Relaxed structures: Fm-3m Al(110) on I4/mmm La2BiO2(103)

14 cells of Al(110) on 4 of La2BiO2(103), with [1-1-2] along [3-1-1]; the film is strained by −0.8% and −2.6% in the plane and +1.8% along its normal. The learned potential PET-MAD placed the film on the substrate, for up to three pairs of terminations. DFT then relaxed up to 6 Å on each side of the interface, with the rest of the substrate held and the rest of the film rigid, and the same atoms of each slab alone.

The interface (Al126Bi16La32O32), relaxed in r2SCAN+rVV10:
206
Lattice="2.0289 9.325 0 -16.2312 0 0 0 0 38.4" pbc="T T F"
O -12.178 3.772 7.136
O -8.12 3.772 7.136
O -4.062 3.772 7.136
O -0.004 3.772 7.136
La -14.208 4.711 7.791
La -10.151 4.711 7.791
La -6.093 4.711 7.791
La -2.035 4.711 7.791
La -12.18 1.605 8.013
La -8.122 1.605 8.013
La -4.064 1.605 8.013
La -0.007 1.605 8.013
Bi -12.181 7.672 8.21
Bi -8.123 7.672 8.21
Bi -4.066 7.672 8.21
Bi -0.008 7.672 8.21
O -14.207 2.516 8.67
O -10.149 2.516 8.67
O -6.091 2.516 8.67
O -2.034 2.516 8.67
O -12.176 1.395 10.284
O -8.118 1.395 10.284
O -4.06 1.395 10.284
O -0.002 1.395 10.284
Bi -12.179 5.486 10.774
Bi -8.121 5.486 10.774
Bi -4.064 5.486 10.774
Bi -0.006 5.486 10.774
La -14.207 2.298 11.111
La -10.15 2.298 11.111
La -6.092 2.298 11.111
La -2.034 2.298 11.111
La -14.207 8.441 11.051
La -10.149 8.441 11.051
La -6.091 8.441 11.051
La -2.034 8.441 11.051
O -14.204 0.076 11.823
O -10.146 0.076 11.823
O -6.089 0.076 11.823
O -2.031 0.076 11.823
O -14.193 7.994 13.352
O -10.127 7.958 13.37
O -6.107 7.993 13.395
O -2.051 8.013 13.365
Bi -0.143 2.746 13.95
La -14.192 5.692 13.904
Bi -12.091 2.673 14.007
La -10.116 5.662 14.036
La -2.07 5.737 14.001
Bi -7.97 2.684 14.116
Bi -4.149 2.732 14.066
La -6.1 5.732 14.123
La -12.156 8.859 14.147
La -0.002 8.935 14.141
La -8.128 8.9 14.188
La -4.071 8.94 14.18
O -0.001 6.615 14.73
O -12.159 6.548 14.802
O -8.137 6.598 14.947
O -4.071 6.645 14.903
O -14.227 5.15 16.217
O -10.17 5.054 16.378
O -2.007 5.264 16.377
O -6.07 5.207 16.494
La -14.319 2.821 16.688
La -1.956 2.998 17.021
La 0.048 6.219 17.002
La -10.228 2.803 17.081
La -12.217 5.945 17.097
Bi -14.098 9.168 17.098
Bi -1.901 9.303 17.137
La -6.02 2.954 17.158
La -4.015 6.255 17.211
La -8.167 6.052 17.255
Bi -10.485 9.064 17.323
Bi -6.231 9.194 17.308
O -12.376 3.529 17.857
O 0.116 3.902 17.904
O -8.164 3.666 18.008
O -3.933 3.87 18.026
Al -12.921 3.028 19.553
Al 0.737 4.256 19.591
Al -11.416 0.691 19.825
Al -8.356 3.433 19.794
Al -3.777 3.887 19.825
Al -7.318 8.165 19.821
Al -2.58 8.628 19.793
Al -16.169 0.018 19.874
Al -6.662 1.179 19.906
Al -10.369 5.423 20.025
Al -12.151 7.472 20.015
Al -1.841 1.925 20.125
Al -5.683 5.968 20.065
Al -0.794 6.546 20.123
Al -13.726 0.473 21.249
Al -10.803 3.022 21.191
Al -3.233 6.265 21.208
Al -14.601 6.969 21.243
Al -8.99 1.079 21.277
Al -4.255 1.6 21.313
Al -6.1 3.595 21.276
Al -12.791 5.047 21.285
Al -8 5.716 21.294
Al -9.771 7.76 21.298
Al -5.02 8.294 21.315
Al -0.276 8.924 21.325
Al -15.634 2.297 21.365
Al -1.377 4.264 21.363
Al -13.229 2.72 22.716
Al -15.143 4.664 22.716
Al -11.348 0.736 22.753
Al -6.601 1.327 22.766
Al -1.818 1.967 22.822
Al -8.478 3.364 22.767
Al -3.723 3.968 22.783
Al -10.38 5.344 22.761
Al -5.598 5.963 22.781
Al -0.8 6.615 22.807
Al -12.22 7.368 22.773
Al -7.444 8.033 22.757
Al -2.686 8.6 22.769
Al -14.115 9.301 22.8
Al -13.743 0.354 24.147
Al -8.97 1.006 24.174
Al -4.211 1.639 24.171
Al -15.64 2.349 24.181
Al -10.87 3.036 24.175
Al -6.1 3.664 24.183
Al -1.298 4.311 24.189
Al -12.748 4.997 24.167
Al -7.979 5.668 24.174
Al -3.195 6.299 24.165
Al -14.63 6.984 24.162
Al -9.856 7.689 24.156
Al -5.083 8.322 24.168
Al -0.289 8.969 24.173
Al -16.157 0 25.653
Al -11.374 0.666 25.653
Al -6.592 1.332 25.653
Al -1.809 1.998 25.653
Al -13.258 2.665 25.653
Al -8.476 3.331 25.653
Al -3.693 3.997 25.653
Al -15.142 4.663 25.653
Al -10.36 5.329 25.653
Al -5.577 5.995 25.653
Al -0.795 6.661 25.653
Al -12.244 7.327 25.653
Al -7.461 7.993 25.653
Al -2.679 8.659 25.653
Al -13.764 0.331 27.109
Al -8.982 0.997 27.109
Al -4.2 1.663 27.109
Al -15.648 2.329 27.109
Al -10.866 2.995 27.109
Al -6.084 3.661 27.109
Al -1.301 4.327 27.109
Al -12.75 4.993 27.109
Al -7.968 5.66 27.109
Al -3.185 6.326 27.109
Al -14.634 6.992 27.109
Al -9.852 7.658 27.109
Al -5.069 8.324 27.109
Al -0.287 8.99 27.109
Al -11.37 0.664 28.507
Al -6.587 1.33 28.507
Al -1.805 1.996 28.507
Al -13.254 2.662 28.507
Al -8.471 3.328 28.507
Al -3.689 3.994 28.507
Al -15.138 4.66 28.507
Al -10.355 5.327 28.507
Al -5.573 5.992 28.507
Al -0.791 6.659 28.507
Al -12.239 7.325 28.507
Al -7.457 7.991 28.507
Al -2.675 8.657 28.507
Al -14.123 9.323 28.507
Al -13.761 0.329 29.982
Al -8.978 0.995 29.982
Al -4.196 1.661 29.982
Al -15.645 2.327 29.982
Al -10.862 2.994 29.982
Al -6.08 3.66 29.982
Al -1.297 4.326 29.982
Al -12.746 4.992 29.982
Al -7.964 5.658 29.982
Al -3.181 6.324 29.982
Al -14.63 6.99 29.982
Al -9.848 7.656 29.982
Al -5.065 8.322 29.982
Al -0.283 8.988 29.982
Al -11.365 0.662 31.343
Al -6.583 1.328 31.343
Al -1.8 1.994 31.343
Al -13.249 2.66 31.343
Al -8.467 3.326 31.343
Al -3.684 3.993 31.343
Al -15.133 4.659 31.343
Al -10.351 5.325 31.343
Al -5.568 5.991 31.343
Al -0.786 6.657 31.343
Al -12.235 7.323 31.343
Al -7.452 7.989 31.343
Al -2.67 8.655 31.343
Al -14.119 9.321 31.343

The strained slab of Fm-3m Al(110) alone (Al126), relaxed in r2SCAN+rVV10:
126
Lattice="2.0289 9.325 0 -16.2312 0 0 0 0 25.6" pbc="T T F"
Al -16.161 0 7.116
Al -11.378 0.666 7.117
Al -6.596 1.332 7.116
Al -1.813 1.998 7.116
Al -13.262 2.664 7.117
Al -8.48 3.33 7.116
Al -3.697 3.997 7.116
Al -15.146 4.662 7.117
Al -10.364 5.329 7.116
Al -5.581 5.995 7.116
Al -0.799 6.66 7.117
Al -12.248 7.327 7.116
Al -7.465 7.993 7.116
Al -2.683 8.659 7.116
Al -13.77 0.333 8.458
Al -8.988 0.999 8.458
Al -4.205 1.665 8.458
Al -15.654 2.332 8.459
Al -10.871 2.998 8.458
Al -6.089 3.664 8.458
Al -1.307 4.33 8.459
Al -12.756 4.996 8.458
Al -7.973 5.662 8.458
Al -3.191 6.328 8.458
Al -14.639 6.994 8.458
Al -9.857 7.66 8.458
Al -5.075 8.326 8.458
Al -0.292 8.992 8.458
Al -16.163 0.002 9.926
Al -11.38 0.668 9.926
Al -6.598 1.334 9.926
Al -1.815 2 9.926
Al -13.264 2.666 9.926
Al -8.482 3.332 9.926
Al -3.699 3.998 9.926
Al -15.148 4.664 9.926
Al -10.366 5.33 9.926
Al -5.583 5.996 9.926
Al -0.801 6.662 9.926
Al -12.25 7.329 9.926
Al -7.467 7.995 9.926
Al -2.685 8.661 9.926
Al -13.773 0.336 11.312
Al -8.99 1.002 11.312
Al -4.208 1.668 11.312
Al -15.657 2.334 11.312
Al -10.874 3.001 11.312
Al -6.092 3.667 11.312
Al -1.309 4.333 11.312
Al -12.758 4.999 11.312
Al -7.976 5.665 11.312
Al -3.193 6.331 11.312
Al -14.642 6.997 11.312
Al -9.86 7.663 11.312
Al -5.077 8.329 11.312
Al -0.295 8.995 11.312
Al -16.166 0.005 12.797
Al -11.383 0.671 12.797
Al -6.601 1.337 12.797
Al -1.819 2.003 12.797
Al -13.267 2.67 12.797
Al -8.485 3.336 12.797
Al -3.703 4.002 12.797
Al -15.151 4.668 12.797
Al -10.369 5.334 12.797
Al -5.587 6 12.797
Al -0.804 6.666 12.797
Al -12.253 7.332 12.797
Al -7.47 7.998 12.797
Al -2.688 8.664 12.797
Al -13.774 0.336 14.253
Al -8.991 1.002 14.253
Al -4.209 1.668 14.253
Al -15.658 2.334 14.253
Al -10.875 3 14.253
Al -6.093 3.666 14.253
Al -1.31 4.332 14.253
Al -12.759 4.998 14.253
Al -7.977 5.665 14.253
Al -3.194 6.331 14.253
Al -14.643 6.997 14.253
Al -9.861 7.663 14.253
Al -5.078 8.329 14.253
Al -0.296 8.995 14.253
Al -16.161 0.003 15.651
Al -11.379 0.669 15.651
Al -6.597 1.335 15.651
Al -1.814 2.001 15.651
Al -13.263 2.667 15.651
Al -8.48 3.333 15.651
Al -3.698 3.999 15.651
Al -15.147 4.665 15.651
Al -10.365 5.332 15.651
Al -5.582 5.997 15.651
Al -0.8 6.664 15.651
Al -12.249 7.33 15.651
Al -7.466 7.996 15.651
Al -2.684 8.662 15.651
Al -13.77 0.334 17.126
Al -8.987 1 17.126
Al -4.205 1.666 17.126
Al -15.654 2.332 17.126
Al -10.871 2.998 17.126
Al -6.089 3.665 17.126
Al -1.306 4.331 17.126
Al -12.755 4.997 17.126
Al -7.973 5.663 17.126
Al -3.19 6.329 17.126
Al -14.639 6.995 17.126
Al -9.857 7.661 17.126
Al -5.074 8.327 17.126
Al -0.292 8.993 17.126
Al -16.157 0.001 18.487
Al -11.374 0.667 18.487
Al -6.592 1.333 18.487
Al -1.81 1.999 18.487
Al -13.258 2.665 18.487
Al -8.476 3.332 18.487
Al -3.694 3.998 18.487
Al -15.142 4.664 18.487
Al -10.36 5.33 18.487
Al -5.577 5.996 18.487
Al -0.795 6.662 18.487
Al -12.244 7.328 18.487
Al -7.461 7.994 18.487
Al -2.679 8.66 18.487
